Relaxed structures from a DFT study of an O vacancy in amorphous In-Ga oxide (In:Ga = 2:1)

They can include metastable forms and reference structures, such as a clean host or a free molecule. Learned potentials proposed many of the starting structures, and made any amorphous part.

A periodic cell (Ga24In48O107, charge +2), relaxed in HSE06:
179
Lattice="13.2072 0 0 0 13.2072 0 0 0 13.2072" pbc="T T T"
In 3.046 8.282 0.014
Ga 1.323 0.448 0.084
O 4.252 12.557 0.128
Ga 12.721 7.688 0.221
O 5.05 7.867 0.324
O 12.88 3.734 0.383
O 10.032 11.32 0.383
In 1.793 5.226 0.52
In 5.63 5.885 0.48
O 0.558 9.211 0.452
Ga 11.433 4.78 0.883
O 6.728 9.976 0.929
O 9.605 1.176 1.007
O 3.888 4.718 0.954
In 11.156 12.962 1.042
In 8.061 11.546 1.065
Ga 3.46 11.352 1.249
O 1.686 12.048 1.447
In 7.234 3 1.51
O 12.029 6.462 1.536
O 2.155 7.123 1.457
O 7.129 5.025 1.605
O 1.719 1.435 1.718
O 5.385 1.976 1.669
O 8.92 7.579 1.914
O 3.615 9.604 1.92
In 0.245 10.569 1.979
In 3.514 3.106 2.234
In 5.633 8.926 2.252
In 13.168 2.74 2.361
O 1.502 4.182 2.36
O 11.202 3.869 2.53
O 11.933 11.71 2.548
O 7.167 12.868 2.482
O 11.921 1.151 2.813
O 8.903 10.679 2.834
Ga 2.298 0.162 3.018
In 10.003 1.985 3.026
O 5.789 7.003 3.045
Ga 9.387 8.996 3.028
O 3.902 12.23 2.972
In 7.828 6.277 3.187
Ga 11.53 6.805 3.243
In 2.456 8.336 3.23
In 5.535 0.65 3.344
O 8.154 2.814 3.256
O 11.125 8.571 3.543
O 0.669 9.31 3.503
O 3.515 1.499 3.713
O 3.676 4.221 4.028
O 6.038 9.907 4.048
In 1.508 5.177 4.238
O 10.044 6.007 4.191
In 8.109 12.037 4.196
O 1.087 12.87 4.335
O 9.758 0.183 4.366
O 12.755 6.06 4.403
In 12.027 12.757 4.37
O 2.869 6.752 4.498
O 8.439 8.176 4.521
In 4.832 5.937 4.596
O 0.041 3.374 4.682
In 4.544 11.171 4.742
O 3.337 9.46 4.826
O 5.946 2.148 4.924
In 11.383 4.411 4.936
O 7.008 5.306 4.933
In 12.534 9.194 5.11
O 6.201 12.73 5.073
O 9.929 2.98 5.202
In 7.735 3.285 5.297
In 4.002 2.776 5.525
Ga 9.786 7.36 5.531
Ga 7 9.195 5.472
O 8.133 10.657 5.737
O 11.81 11.023 5.676
O 11.996 0.645 6.156
O 0.838 8.137 6.16
O 3.778 12.417 6.23
In 1.907 13.202 6.184
In 9.925 1.101 6.306
O 2.186 2.05 6.287
O 6.284 7.642 6.271
O 11.331 7.894 6.3
Ga 2.523 8.83 6.317
Ga 0.741 3.155 6.396
O 1.305 4.985 6.446
Ga 6.21 0.835 6.481
O 4.435 4.84 6.468
O 7.919 1.649 6.809
Ga 7.196 6.06 6.798
O 8.938 6.601 6.956
In 12.973 6.655 7.122
O 5.866 10.113 7.148
O 11.58 5.008 7.217
O 2.239 10.425 7.232
O 7.473 4.185 7.319
O 4.967 2.068 7.352
O 3.476 7.759 7.52
In 10.784 10.879 7.511
O 9.415 12.556 7.507
In 2.862 5.772 7.591
In 7.608 11.311 7.67
O 13.12 2.713 7.936
O 9.125 9.732 8.031
In 4.202 11.242 7.972
O 6.081 12.839 7.968
O 0.976 12.817 8.064
In 12.337 0.765 8.205
In 5.453 4.122 8.193
O 12.565 9.905 8.217
O 10.501 2.053 8.268
In 5.51 8.304 8.285
Ga 0.869 10.939 8.32
O 6.28 6.202 8.52
Ga 11.648 3.656 8.643
In 10.124 6.263 8.575
In 8.388 2.842 8.792
O 1.363 6.671 8.839
O 11.956 7.092 9.096
O 3.805 4.952 9.228
O 11.494 12.337 9.246
In 4.954 1.068 9.262
O 4.172 9.599 9.33
O 9.99 4.34 9.437
O 3.544 12.557 9.462
O 6.227 2.844 9.635
In 2.416 8.506 9.615
In 9.523 13.075 9.594
Ga 12.18 8.863 9.721
O 3.118 2.027 9.864
O 1.626 10.508 9.913
O 8.085 11.512 9.853
In 1.793 0.468 10.038
In 8.768 9.178 9.981
O 6.737 8.41 10.087
O 9.171 7.048 10.207
O 12.954 1.02 10.327
O 8.457 1.452 10.338
O 12.556 4.192 10.289
In 0.224 6.103 10.515
In 7.183 6.352 10.5
O 10.765 9.708 10.454
O 0.387 8.419 10.816
Ga 3.748 5.642 10.915
O 5.573 0.11 10.993
O 7.921 4.418 10.986
O 3.174 7.358 11.244
Ga 6.945 12.076 11.153
Ga 12.013 12.833 11.233
Ga 6.352 3.422 11.424
Ga 9.731 4.309 11.357
In 3.946 11.642 11.364
Ga 3.06 2.856 11.514
O 5.793 10.704 11.497
O 5.462 5.244 11.562
O 10.26 13.204 11.586
O 2.433 4.605 11.708
In 12.672 2.629 11.813
O 1.785 12.531 11.812
In 0.933 10.403 11.867
O 10.47 2.761 11.967
O 4.781 2.593 12.129
O 8.725 9.346 12.117
O 12.278 11.212 12.074
O 1.59 2.007 12.212
Ga 9.123 1.364 12.301
In 6.543 8.969 12.294
Ga 10.597 10.133 12.303
O 0.351 6.301 12.561
O 7.324 6.954 12.563
O 2.93 10.223 12.581
O 7.567 12.902 12.7
O 7.396 2.404 12.752
O 10.233 5.417 12.797
O 12.65 0.579 12.999
In 5.687 0.842 13.01
In 9.303 7.38 13.025
O 11.116 8.442 12.995

A periodic cell (Ga24In48O107), relaxed in r2SCAN:
179
Lattice="13.2072 0 0 0 13.2072 0 0 0 13.2072" pbc="T T T"
O 12.917 0.832 0.124
O 4.355 11.89 0.104
Ga 1.509 0.324 0.316
O 0.721 8.993 0.325
O 9.736 11.493 0.325
O 12.886 3.807 0.364
In 5.441 5.684 0.397
O 4.814 7.669 0.354
In 1.605 5.131 0.506
O 3.801 4.216 0.655
Ga 11.366 4.775 0.814
O 6.548 9.877 0.986
In 11.26 12.854 0.982
O 9.943 1.233 1.075
In 7.833 11.494 1.141
In 7.083 2.774 1.364
O 12.024 6.438 1.379
O 2.245 6.878 1.533
Ga 3.508 11.266 1.541
O 1.764 11.991 1.486
O 5.252 1.736 1.747
O 6.79 4.807 1.678
In 0.13 10.544 1.651
O 8.771 7.409 1.775
O 3.477 9.466 1.859
O 1.757 1.391 1.967
In 13.114 2.651 2.242
In 3.394 2.908 2.271
In 5.489 8.803 2.299
O 1.462 4.096 2.37
O 11.187 3.861 2.462
O 11.982 11.72 2.579
O 7.208 12.769 2.682
Ga 9.311 8.827 2.842
O 8.855 10.532 2.816
O 11.945 1.195 3.057
In 9.994 1.939 3.107
In 7.738 6.101 3.059
Ga 11.577 6.746 3.087
O 5.743 6.943 3.088
O 3.951 12.168 3.124
Ga 2.332 0.107 3.246
O 8.071 2.672 3.17
O 0.644 9.304 3.2
In 2.373 8.232 3.261
O 11.078 8.502 3.285
In 5.588 0.56 3.492
O 3.535 1.411 3.929
O 3.677 4.152 3.975
O 6.151 9.861 4.029
O 10.1 5.936 4.08
In 1.491 5.152 4.198
O 12.813 6.172 4.3
In 8.196 11.839 4.295
O 8.419 8.021 4.386
In 12.073 12.794 4.43
O 9.745 0.052 4.477
O 1.089 12.819 4.481
In 4.834 5.84 4.578
O 2.879 6.714 4.591
O 0.067 3.427 4.703
In 12.506 9.273 4.729
O 3.296 9.52 4.748
In 11.4 4.387 4.894
O 7.033 5.224 4.875
O 5.951 2.06 5.004
In 4.707 11.08 4.981
O 9.955 2.894 5.21
In 7.791 3.165 5.225
O 6.397 12.604 5.25
Ga 9.81 7.25 5.386
Ga 7.08 9.002 5.375
O 11.623 10.971 5.396
In 3.994 2.788 5.588
O 0.82 8.377 5.941
O 8.317 10.332 5.963
O 11.195 8.2 6.099
O 3.892 12.672 6.158
In 1.96 0.107 6.291
O 11.938 0.583 6.329
O 6.303 7.589 6.289
Ga 2.472 9.099 6.31
O 2.159 2.189 6.447
Ga 0.735 3.308 6.429
O 1.336 5.096 6.433
Ga 6.19 0.813 6.54
In 9.893 0.764 6.483
O 4.482 4.865 6.453
Ga 7.248 5.94 6.722
O 7.955 1.49 6.823
O 11.681 5.309 6.915
O 8.976 6.561 6.851
O 5.529 10.293 6.852
In 12.95 7 7.04
In 10.467 10.284 6.972
O 7.523 4.056 7.181
O 2.173 10.677 7.217
O 4.972 2.115 7.414
In 2.895 6.026 7.431
O 3.53 8.072 7.534
O 9.48 12.054 7.721
O 12.811 2.941 7.817
In 7.409 11.272 7.756
In 4.095 11.565 7.98
O 0.877 12.946 7.961
O 12.333 10.144 8.104
O 6.072 12.862 8.07
In 5.56 8.45 8.209
In 5.457 4.088 8.255
Ga 0.638 11.157 8.259
In 12.445 0.976 8.367
Ga 11.859 4.35 8.509
O 6.471 6.031 8.451
O 10.198 1.474 8.589
In 8.512 2.791 8.614
In 9.934 6.788 8.646
O 1.363 7.124 8.568
O 9.994 8.981 8.586
O 7.247 9.475 8.795
O 11.935 7.251 8.963
O 3.76 5.131 9.076
O 10.133 4.557 9.206
O 3.364 13.061 9.213
In 5.038 1.121 9.367
O 4.316 10.052 9.408
O 6.529 2.687 9.535
In 2.617 8.824 9.587
Ga 11.733 9.162 9.582
O 12.114 12.623 9.733
O 1.329 10.414 9.756
In 10.031 12.719 9.811
O 12.832 4.761 10.008
In 8.708 9.512 10.219
O 8.216 11.73 10.193
O 5.322 7.549 10.251
O 3.674 2.419 10.361
In 0.404 6.674 10.392
O 8.953 7.131 10.443
O 0.252 1.623 10.484
Ga 4.022 6.218 10.521
In 7.039 6.202 10.481
In 2.26 0.869 10.615
O 8.065 4.336 10.715
O 10.656 10.341 10.707
O 8.324 1.289 10.915
O 12.872 8.637 11.015
O 5.514 12.961 10.982
O 2.575 7.229 11.068
Ga 9.873 4.457 11.152
Ga 7.365 12.903 11.299
Ga 7.178 2.805 11.397
In 4.701 10.849 11.415
Ga 12.585 0.175 11.464
In 13.15 3.391 11.54
O 10.875 3.009 11.646
O 4.923 5.037 11.597
In 0.771 10.425 11.746
O 1.148 12.577 11.75
O 10.714 0.236 11.778
O 1.975 4.023 11.949
O 2.831 9.852 11.916
Ga 3.808 3.416 11.969
O 8.448 9.243 12.245
O 5.629 2.566 12.392
O 0.269 6.301 12.434
In 6.298 8.818 12.357
Ga 9.726 1.707 12.472
O 7.106 6.748 12.525
Ga 10.649 10.267 12.562
O 2.966 1.191 12.696
O 10.243 5.479 12.675
O 8.311 2.904 12.944
In 9.156 7.324 12.864
In 5.061 0.61 13.048
O 12.34 11.134 12.965
O 7.125 13.037 13.095
Ga 12.584 7.723 13.165
In 2.786 8.214 13.201
O 10.929 8.521 13.162

A periodic cell (Ga24In48O107), relaxed in HSE06:
179
Lattice="13.2072 0 0 0 13.2072 0 0 0 13.2072" pbc="T T T"
O 12.938 0.88 0.237
O 4.478 11.875 0.196
Ga 1.508 0.266 0.325
O 12.88 3.834 0.281
O 9.701 11.444 0.323
In 5.431 5.699 0.378
O 4.809 7.668 0.354
O 0.691 8.974 0.355
In 1.614 5.121 0.507
O 3.818 4.199 0.655
Ga 11.359 4.774 0.782
In 11.227 12.796 0.922
O 6.658 9.768 1.041
O 9.991 1.222 1.09
In 7.81 11.472 1.167
In 7.057 2.807 1.369
O 12.024 6.424 1.358
O 2.242 6.876 1.493
Ga 3.484 11.244 1.528
O 1.744 11.933 1.454
O 6.761 4.832 1.677
In 0.102 10.529 1.672
O 5.251 1.741 1.755
O 8.783 7.392 1.789
O 3.49 9.45 1.895
O 1.818 1.335 1.962
In 13.086 2.517 2.002
In 3.376 2.882 2.256
O 1.42 4.017 2.322
In 5.474 8.811 2.323
O 11.192 3.829 2.385
O 11.991 11.771 2.562
O 7.16 12.725 2.702
Ga 9.311 8.824 2.848
O 8.853 10.529 2.847
In 10.015 1.961 3.094
O 8.08 2.668 3.143
In 7.702 6.126 3.054
Ga 11.575 6.737 3.065
O 5.727 6.963 3.129
O 3.916 12.148 3.134
O 11.969 1.276 3.162
In 2.343 8.217 3.236
O 0.634 9.312 3.222
Ga 2.345 0.09 3.275
O 11.082 8.494 3.271
In 5.564 0.548 3.494
O 3.542 1.392 3.965
O 3.647 4.117 3.957
O 10.13 5.921 4.075
O 6.124 9.838 4.069
In 1.456 5.095 4.155
O 12.823 6.151 4.25
In 8.178 11.849 4.302
O 8.44 8.013 4.397
In 12.063 12.805 4.418
O 9.722 0.051 4.475
In 4.79 5.796 4.532
O 2.845 6.666 4.504
O 1.079 12.835 4.495
In 12.487 9.261 4.737
O 3.274 9.504 4.741
O 0.099 3.466 4.783
In 11.429 4.365 4.865
O 7.016 5.243 4.861
O 5.952 2.067 4.991
In 4.683 11.06 5.003
O 9.95 2.918 5.174
In 7.792 3.174 5.178
O 6.348 12.612 5.257
Ga 9.83 7.218 5.385
Ga 7.114 8.996 5.376
O 11.625 10.969 5.394
In 4.005 2.791 5.583
O 0.806 8.36 5.929
O 8.297 10.363 5.961
O 11.201 8.186 6.091
O 3.787 12.575 6.189
In 1.942 0.188 6.276
O 11.899 0.584 6.321
Ga 2.474 9.039 6.283
O 4.481 4.858 6.43
O 6.387 7.635 6.382
Ga 6.204 0.835 6.537
In 9.867 0.765 6.461
O 2.175 2.237 6.481
Ga 0.755 3.371 6.49
O 1.346 5.149 6.466
Ga 7.258 5.938 6.724
O 7.954 1.5 6.787
O 9.004 6.52 6.847
O 11.717 5.289 6.899
O 5.488 10.326 6.896
In 12.959 6.984 7.027
In 10.479 10.333 6.989
O 7.534 4.041 7.118
O 4.974 2.118 7.413
In 2.92 6.009 7.444
O 2.199 10.476 7.398
O 3.571 8.019 7.482
In 7.395 11.301 7.736
O 9.456 12.087 7.715
O 12.833 2.939 7.864
O 0.857 12.906 7.907
In 4.073 11.565 8.023
O 12.329 10.17 8.128
O 6.066 12.883 8.063
In 5.456 4.072 8.248
In 5.564 8.519 8.223
In 12.441 0.969 8.308
Ga 0.649 11.14 8.291
Ga 11.861 4.365 8.506
O 6.51 5.92 8.461
O 10.152 1.529 8.562
In 8.5 2.841 8.557
In 9.943 6.821 8.631
O 1.371 7.163 8.556
O 9.988 9.005 8.559
O 7.235 9.557 8.823
O 11.94 7.272 8.938
O 3.778 5.144 9.085
O 10.148 4.581 9.204
O 3.35 13.088 9.22
In 5.046 1.113 9.381
In 2.542 8.869 9.402
O 6.559 2.662 9.52
O 4.272 10.047 9.456
Ga 11.731 9.166 9.586
O 12.033 12.73 9.713
O 1.309 10.453 9.834
In 9.965 12.874 9.809
O 12.867 4.81 9.975
O 5.396 7.542 10.188
In 8.723 9.549 10.203
O 8.262 11.757 10.227
O 3.695 2.409 10.386
In 0.424 6.723 10.383
O 8.953 7.133 10.404
O 0.291 1.651 10.514
In 7.071 6.199 10.464
Ga 4.046 6.292 10.492
In 2.277 0.867 10.656
O 8.072 4.318 10.714
O 10.669 10.296 10.72
O 8.353 1.251 10.957
O 2.623 7.361 11.003
O 12.877 8.636 11.011
O 5.519 12.949 10.996
Ga 9.876 4.453 11.133
Ga 7.362 12.877 11.337
Ga 12.574 0.24 11.439
Ga 7.205 2.779 11.393
In 13.199 3.45 11.482
In 4.68 10.806 11.482
O 10.871 3.01 11.633
O 4.892 5.088 11.596
O 10.748 0.246 11.838
In 0.755 10.419 11.802
O 1.056 12.599 11.762
Ga 3.843 3.464 11.946
O 2.004 4.027 11.956
O 2.803 10.007 12.149
O 8.463 9.213 12.21
O 5.644 2.566 12.381
O 0.319 6.318 12.411
In 6.322 8.821 12.381
Ga 9.743 1.729 12.506
O 7.109 6.745 12.507
Ga 10.622 10.22 12.562
O 2.973 1.085 12.692
O 10.234 5.48 12.651
In 9.147 7.312 12.868
O 8.302 2.886 12.965
O 12.308 11.096 13.002
In 5.074 0.607 13.056
O 10.924 8.48 13.149
O 7.128 13.019 13.123
Ga 12.587 7.701 13.164
In 2.788 8.23 13.192

A periodic cell (Ga24In48O107), relaxed in r2SCAN:
179
Lattice="13.2072 0 0 0 13.2072 0 0 0 13.2072" pbc="T T T"
O 12.953 0.816 0.062
In 3.012 8.185 0.086
O 11.208 8.611 0.142
Ga 1.522 0.329 0.266
Ga 12.804 7.704 0.269
O 0.892 9.072 0.279
O 12.754 3.748 0.422
In 1.723 5.153 0.387
In 5.079 5.595 0.38
O 9.779 11.52 0.374
O 5.169 7.687 0.455
O 3.675 4.144 0.736
In 11.173 13.036 0.908
O 9.819 1.448 0.995
Ga 11.316 4.717 0.986
O 6.662 9.922 0.999
In 7.868 11.586 1.142
In 7.146 2.921 1.393
Ga 3.582 11.303 1.42
O 1.826 12 1.399
O 6.739 4.963 1.497
O 12.051 6.406 1.494
In 0.12 10.649 1.548
O 2.227 6.951 1.628
O 5.339 1.813 1.717
O 8.669 7.475 1.734
O 3.582 9.507 1.818
O 1.734 1.404 1.978
In 13.149 2.677 2.286
O 1.442 4.166 2.326
In 5.59 8.834 2.321
In 3.368 2.939 2.352
O 11.977 11.838 2.457
O 11.199 3.853 2.647
O 7.287 12.884 2.682
O 8.858 10.577 2.826
Ga 9.237 8.851 2.869
O 11.884 1.234 3.014
In 7.608 6.142 3.041
O 3.996 12.228 3.014
In 9.896 1.896 3.11
O 0.599 9.379 3.116
Ga 2.372 0.124 3.209
O 8.072 2.865 3.198
Ga 11.561 6.796 3.186
O 5.657 6.99 3.208
In 2.362 8.323 3.243
O 11.024 8.543 3.27
In 5.649 0.668 3.484
O 3.571 1.444 3.92
O 6.168 9.957 3.995
O 3.64 4.233 4.077
In 1.558 5.215 4.14
O 10.118 5.971 4.126
O 12.925 6.375 4.338
In 8.181 11.846 4.31
O 8.321 8.045 4.396
O 1.088 12.83 4.413
In 12.051 12.814 4.369
O 9.747 0.062 4.475
O 2.819 6.824 4.631
O 0.149 3.544 4.699
In 12.482 9.344 4.674
O 3.253 9.583 4.733
In 11.316 4.239 4.795
In 4.786 6.013 4.802
O 7.073 5.265 4.929
In 4.668 11.152 4.881
O 5.959 2.139 5.042
O 9.894 2.774 5.222
O 6.368 12.677 5.22
In 7.784 3.233 5.326
Ga 9.701 7.275 5.405
O 11.599 11.017 5.363
Ga 6.946 9.089 5.453
In 3.984 2.826 5.644
O 8.322 10.344 5.944
O 0.704 8.481 6.032
O 11.111 8.258 6.051
O 3.803 12.705 6.107
O 6.183 7.545 6.232
In 1.838 0.133 6.252
O 12.065 0.594 6.319
Ga 2.42 9.071 6.282
O 2.119 2.213 6.43
In 9.932 0.812 6.477
Ga 0.723 3.401 6.459
In 12.835 6.778 6.53
Ga 6.224 0.863 6.567
O 4.423 4.907 6.591
O 1.308 5.224 6.602
O 11.592 5.079 6.66
O 5.6 10.238 6.677
Ga 7.266 6.009 6.81
O 7.96 1.543 6.909
In 10.436 10.263 6.942
O 8.959 6.697 6.965
O 2.123 10.748 7.083
O 7.484 4.139 7.292
O 4.962 2.094 7.449
O 3.362 8.011 7.515
O 9.517 12.072 7.635
In 7.435 11.307 7.746
In 2.868 5.939 7.787
In 4.12 11.52 7.822
O 12.905 3.025 7.908
O 6.003 12.835 8.018
O 12.281 10.288 8.113
In 5.559 8.376 8.22
Ga 0.699 11.103 8.246
O 1.047 13.005 8.166
In 5.546 4.114 8.281
In 12.432 1.039 8.396
O 10.293 1.5 8.507
Ga 11.865 4.478 8.472
O 6.469 6.248 8.546
O 12.178 6.686 8.557
O 7.382 9.37 8.588
In 10.058 6.799 8.734
In 8.573 2.838 8.848
O 10.066 8.924 8.774
O 10.081 4.498 9.032
O 4.477 10.039 9.211
O 3.825 4.8 9.273
In 4.973 1.117 9.391
O 6.46 2.727 9.629
O 2.01 6.82 9.634
O 3.589 12.547 9.569
In 2.888 8.75 9.708
Ga 11.595 9.559 9.672
O 1.455 10.312 9.692
O 12.079 12.571 9.713
In 10.006 12.876 9.788
O 8.16 11.873 9.947
In 1.951 0.466 10.119
O 3.243 2.07 10.118
O 4.69 7.561 10.114
O 12.612 4.691 10.192
In 8.443 9.791 10.314
In 0.073 6.658 10.402
O 0.098 1.513 10.458
O 8.068 4.509 10.641
In 7.058 6.478 10.607
O 8.568 1.223 10.666
Ga 3.917 5.976 10.672
O 9.973 6.594 10.833
O 12.731 8.694 10.816
O 10.478 10.581 10.768
O 5.628 13.162 10.995
Ga 9.89 4.717 11.116
In 4.599 11.162 11.094
Ga 7.436 13.012 11.212
O 6.463 10.279 11.293
Ga 6.653 3.446 11.407
Ga 12.538 0.01 11.485
O 5.601 5.151 11.531
O 10.687 3.113 11.586
In 12.924 3.213 11.609
In 0.839 10.311 11.67
O 1.179 12.482 11.691
O 3 9.629 11.751
O 10.715 0.294 11.865
Ga 3.304 2.745 11.884
O 1.769 3.72 12.011
O 5.159 2.577 12.145
Ga 9.531 1.81 12.314
O 3.215 6.29 12.332
O 8.823 9.073 12.27
O 0.322 6.394 12.464
In 6.669 8.686 12.527
Ga 10.656 10.269 12.604
O 7.86 2.781 12.713
O 3.039 1.109 12.794
O 12.386 11.156 12.809
In 9.622 7.277 12.954
O 7.256 13.102 13.032
In 5.196 0.638 13.061
O 9.956 5.24 13.105
O 4.438 11.86 13.158

A periodic cell (Ga24In48O107), relaxed in HSE06:
179
Lattice="13.2072 0 0 0 13.2072 0 0 0 13.2072" pbc="T T T"
O 12.949 0.819 0.081
In 3.014 8.175 0.073
O 11.202 8.559 0.105
Ga 1.508 0.303 0.254
Ga 12.815 7.69 0.264
O 0.878 9.072 0.284
O 12.749 3.743 0.392
In 1.777 5.162 0.378
In 5.123 5.603 0.416
O 9.747 11.472 0.37
O 5.156 7.678 0.467
O 3.709 4.212 0.831
In 11.149 12.971 0.842
O 9.86 1.417 1.006
Ga 11.344 4.742 0.976
O 6.711 9.834 0.99
In 7.84 11.54 1.138
O 1.8 11.967 1.349
In 7.112 2.924 1.425
Ga 3.551 11.301 1.422
O 6.768 4.967 1.539
O 12.086 6.408 1.505
O 2.209 6.968 1.607
In 0.097 10.649 1.564
O 5.321 1.801 1.714
O 8.704 7.447 1.765
O 3.583 9.504 1.815
O 1.756 1.382 1.964
In 13.14 2.633 2.186
O 1.425 4.135 2.303
In 5.578 8.831 2.315
In 3.354 2.947 2.37
O 12.002 11.917 2.444
O 11.201 3.867 2.619
O 7.218 12.81 2.675
O 8.842 10.56 2.836
Ga 9.253 8.844 2.886
O 3.951 12.226 3.02
O 11.916 1.325 3.15
In 9.912 1.885 3.105
In 7.594 6.173 3.072
O 0.603 9.413 3.136
Ga 2.37 0.144 3.237
O 8.053 2.769 3.201
Ga 11.597 6.806 3.193
O 5.654 7.001 3.241
In 2.346 8.333 3.23
O 11.042 8.548 3.277
In 5.641 0.666 3.482
O 3.571 1.457 3.926
O 6.136 9.926 4.003
O 3.622 4.234 4.099
In 1.544 5.216 4.096
O 10.184 5.972 4.14
O 12.991 6.457 4.327
In 8.168 11.848 4.296
O 8.338 8.033 4.405
In 12.053 12.833 4.382
O 9.725 0.06 4.472
O 1.093 12.87 4.45
O 2.808 6.814 4.58
O 0.177 3.622 4.746
In 12.5 9.331 4.7
O 3.243 9.576 4.731
In 11.329 4.208 4.781
In 4.756 6.01 4.806
O 7.088 5.26 4.933
In 4.658 11.14 4.883
O 5.941 2.145 5.032
O 9.876 2.793 5.206
O 6.348 12.683 5.205
In 7.772 3.228 5.312
Ga 9.732 7.268 5.402
O 11.621 11.02 5.35
Ga 6.945 9.087 5.458
In 3.984 2.839 5.65
O 8.311 10.353 5.929
O 11.119 8.27 6.057
O 0.71 8.494 6.074
O 3.79 12.678 6.119
In 1.867 0.176 6.27
O 12.002 0.605 6.335
O 6.217 7.55 6.274
Ga 2.443 9.049 6.29
O 2.122 2.245 6.44
In 9.893 0.821 6.466
Ga 0.745 3.462 6.497
In 12.871 6.771 6.526
Ga 6.213 0.861 6.552
O 4.436 4.926 6.608
O 11.63 5.08 6.63
O 1.33 5.262 6.683
O 5.604 10.249 6.678
Ga 7.277 6.01 6.829
O 7.938 1.556 6.871
O 8.982 6.669 6.946
In 10.45 10.301 6.931
O 2.161 10.709 7.12
O 7.464 4.136 7.295
O 4.955 2.089 7.441
O 3.419 8.002 7.496
O 9.488 12.077 7.624
In 7.429 11.301 7.728
In 2.893 5.966 7.841
In 4.133 11.498 7.827
O 12.912 3.054 7.936
O 6.006 12.832 8.003
O 12.279 10.345 8.12
O 1.029 12.999 8.149
Ga 0.727 11.087 8.238
In 5.546 4.097 8.279
In 5.585 8.366 8.262
In 12.399 1.071 8.37
O 10.233 1.525 8.497
Ga 11.868 4.522 8.461
O 12.16 6.66 8.549
O 6.549 6.258 8.604
O 7.384 9.395 8.61
In 10.066 6.846 8.691
O 10.078 8.954 8.741
In 8.561 2.876 8.844
O 10.092 4.51 9.013
O 4.478 10.036 9.227
O 3.875 4.829 9.308
In 4.967 1.086 9.372
O 1.934 6.901 9.539
O 6.435 2.7 9.624
O 3.586 12.53 9.563
In 2.884 8.757 9.713
Ga 11.587 9.59 9.658
O 1.432 10.307 9.715
O 12.02 12.664 9.69
In 9.967 12.919 9.78
O 8.154 11.891 9.961
In 1.933 0.425 10.093
O 3.22 2.031 10.061
O 4.67 7.581 10.099
O 12.529 4.744 10.239
In 8.438 9.828 10.325
In 0.085 6.682 10.393
O 0.117 1.549 10.454
O 8.1 4.383 10.616
In 7.246 6.407 10.633
O 8.557 1.214 10.718
Ga 4.1 5.963 10.724
O 9.693 6.59 10.743
O 12.698 8.693 10.799
O 10.479 10.592 10.763
O 5.615 13.159 10.994
Ga 9.931 4.695 11.053
In 4.605 11.147 11.107
Ga 7.422 13.008 11.236
O 6.457 10.261 11.316
Ga 6.654 3.387 11.414
Ga 12.522 0.084 11.452
O 10.692 3.093 11.585
In 12.941 3.247 11.591
O 5.693 5.143 11.578
In 0.808 10.303 11.685
O 1.104 12.479 11.654
Ga 3.277 2.685 11.811
O 2.983 9.622 11.758
O 10.714 0.285 11.882
O 1.792 3.706 12.032
O 5.12 2.565 12.136
O 8.843 9.073 12.245
Ga 9.533 1.815 12.337
O 3.258 6.284 12.311
O 0.365 6.402 12.451
In 6.667 8.63 12.493
Ga 10.636 10.228 12.592
O 3.011 1.063 12.736
O 7.836 2.761 12.759
O 12.359 11.107 12.853
O 10.06 5.289 13.009
In 9.583 7.281 12.97
O 7.213 13.063 13.047
In 5.173 0.626 13.06
O 4.431 11.85 13.169
